Relaxed crystal structures

Cs2Cu2SnSe4 (Ibam), relaxed in r2SCAN+rVV10:
{"group": "Ibam", "cell": {"a": 5.777, "b": 12.098, "c": 14.533}, "sites": [["Cs", "8j", 0.2305, 0.3772, 0], ["Cu", "8g", 0, 0.2687, 0.25], ["Sn", "4a", 0, 0, 0.25], ["Se", "16k", 0.2336, 0.133, 0.1502]]}

Cs2Cu2SnS4 (Fddd), relaxed in r2SCAN+rVV10:
{"group": "Fddd", "origin": 1, "cell": {"a": 5.919, "b": 14.211, "c": 24.31}, "sites": [["Cs", "16g", 0, 0, 0.1827], ["Cu", "16g", 0, 0, 0.557], ["Sn", "8a", 0, 0, 0], ["S", "32h", 0.7715, 0.0995, 0.0588]]}

CsCuHgSnS4 (C2), relaxed in r2SCAN+rVV10:
{"group": "C2", "cell": {"a": 10.327, "b": 8.797, "c": 6.432, "beta": 129.26}, "sites": [["Cs", "2a", 0, 0, 0], ["Sn", "2a", 0, 0.4874, 0], ["Cu", "2b", 0, 0.3289, 0.5], ["Hg", "2b", 0, 0.6555, 0.5], ["S", "4c", 0.1761, 0.6594, 0.3815], ["S", "4c", 0.8355, 0.3379, 0.0684]]}

Cs2Cu2SnSe2S2 (C2/c), relaxed in r2SCAN+rVV10:
{"group": "C2/c", "cell": {"a": 6.097, "b": 24.546, "c": 7.77, "beta": 112.39}, "sites": [["Cs", "4e", 0, 0.3119, 0.25], ["Cs", "4e", 0, 0.945, 0.25], ["Cu", "4e", 0, 0.6823, 0.25], ["Cu", "4e", 0, 0.5709, 0.25], ["Sn", "4e", 0, 0.1241, 0.25], ["Se", "8f", 0.8768, 0.1856, 0.4618], ["S", "8f", 0.3242, 0.0664, 0.4419]]}

Cs5Cu3Sn2S8 (P1), relaxed in r2SCAN+rVV10:
{"group": "P1", "cell": {"a": 8.609, "b": 9.195, "c": 8.593, "alpha": 104.23, "beta": 113.07, "gamma": 106.27}, "sites": [["Cs", "1a", 0.423, 0.808, 0.269], ["Cs", "1a", 0.6222, 0.3141, 0.9073], ["Cs", "1a", 0.8492, 0.2973, 0.4327], ["Cs", "1a", 0.2046, 0.8026, 0.6975], ["Cs", "1a", 0.5495, 0.5879, 0.6027], ["Cu", "1a", 0.1057, 0.9494, 1.0302], ["Cu", "1a", 0.1435, 0.1993, 0.2801], ["Cu", "1a", 0.8103, 1.0161, 0.9243], ["Sn", "1a", 0.1524, 0.2992, 0.9491], ["Sn", "1a", 0.8849, 0.8162, 0.2137], ["S", "1a", 0.3405, 0.1585, 0.0785], ["S", "1a", 0.6689, 0.9247, 1.0603], ["S", "1a", 0.1105, 0.4087, 0.2129], ["S", "1a", 0.9543, 0.6931, 0.9767], ["S", "1a", 0.846, 1.0802, 0.7129], ["S", "1a", 0.1773, 0.0528, 0.4461], ["S", "1a", 0.2805, 0.4867, 0.8431], ["S", "1a", 0.7617, 0.6312, 0.3267]]}

CsCuSnSe3 (C2/c), relaxed in r2SCAN+rVV10:
{"group": "C2/c", "cell": {"a": 11.518, "b": 11.517, "c": 21.93, "beta": 97.56}, "sites": [["Cs", "8f", 0.9169, 0.188, 0.4148], ["Cs", "8f", 0.6657, 0.9367, 0.4146], ["Cu", "4e", 0, 0.0602, 0.25], ["Cu", "4e", 0, 0.5645, 0.25], ["Cu", "8f", 0.2478, 0.8124, 0.25], ["Sn", "8f", 0.0294, 0.8124, 0.367], ["Sn", "8f", 0.2793, 0.0623, 0.3669], ["Se", "8f", 0.8813, 0.9464, 0.3109], ["Se", "8f", 0.1493, 0.6784, 0.3108], ["Se", "8f", 0.1316, 0.1955, 0.3089], ["Se", "8f", 0.3979, 0.9292, 0.3088], ["Se", "8f", 0.1741, 0.9378, 0.4439], ["Se", "8f", 0.9232, 0.6867, 0.4437]]}

Cs2Cu2SnS4 (Fddd), relaxed in r2SCAN+rVV10:
{"group": "Fddd", "origin": 1, "cell": {"a": 5.893, "b": 14.021, "c": 26.386}, "sites": [["Cs", "16g", 0, 0, 0.1834], ["Cu", "16g", 0, 0, 0.0488], ["Sn", "8b", 0, 0, 0.5], ["S", "32h", 0.7309, 0.1015, 0.0534]]}

Tl2Cu2SnSe4 (Ibam), relaxed in r2SCAN+rVV10:
{"group": "Ibam", "cell": {"a": 5.374, "b": 11.839, "c": 14.032}, "sites": [["Tl", "8j", 0.2526, 0.3781, 0], ["Cu", "8g", 0, 0.2636, 0.25], ["Sn", "4a", 0, 0, 0.25], ["Se", "16k", 0.2454, 0.1298, 0.1398]]}

Cs2Cu2SnSe2S2 (C2/m), relaxed in r2SCAN+rVV10:
{"group": "C2/m", "cell": {"a": 13.066, "b": 14.259, "c": 5.721, "beta": 115.43}, "sites": [["Cs", "4i", 0.379, 0, 0.6021], ["Cs", "4i", 0.8733, 0, 0.1385], ["Cu", "8j", 0.2735, 0.2453, 0.2465], ["Sn", "4g", 0, 0.2543, 0], ["Se", "8j", 0.1334, 0.1541, 0.3734], ["S", "8j", 0.1328, 0.3507, 0.9125]]}

Cs2Cu2SnSe2S2 (Ima2), relaxed in r2SCAN+rVV10:
{"group": "Ima2", "cell": {"a": 14.335, "b": 5.672, "c": 11.846}, "sites": [["Cs", "4b", 0.25, 0.7682, 0.377], ["Cs", "4b", 0.25, 0.2265, 0.6255], ["Cu", "4a", 0, 0, 0.719], ["Cu", "4a", 0, 0, 0.265], ["Sn", "4a", 0, 0, 0.0054], ["Se", "8c", 0.8995, 0.7654, 0.8698], ["S", "8c", 0.9042, 0.2287, 0.1351]]}
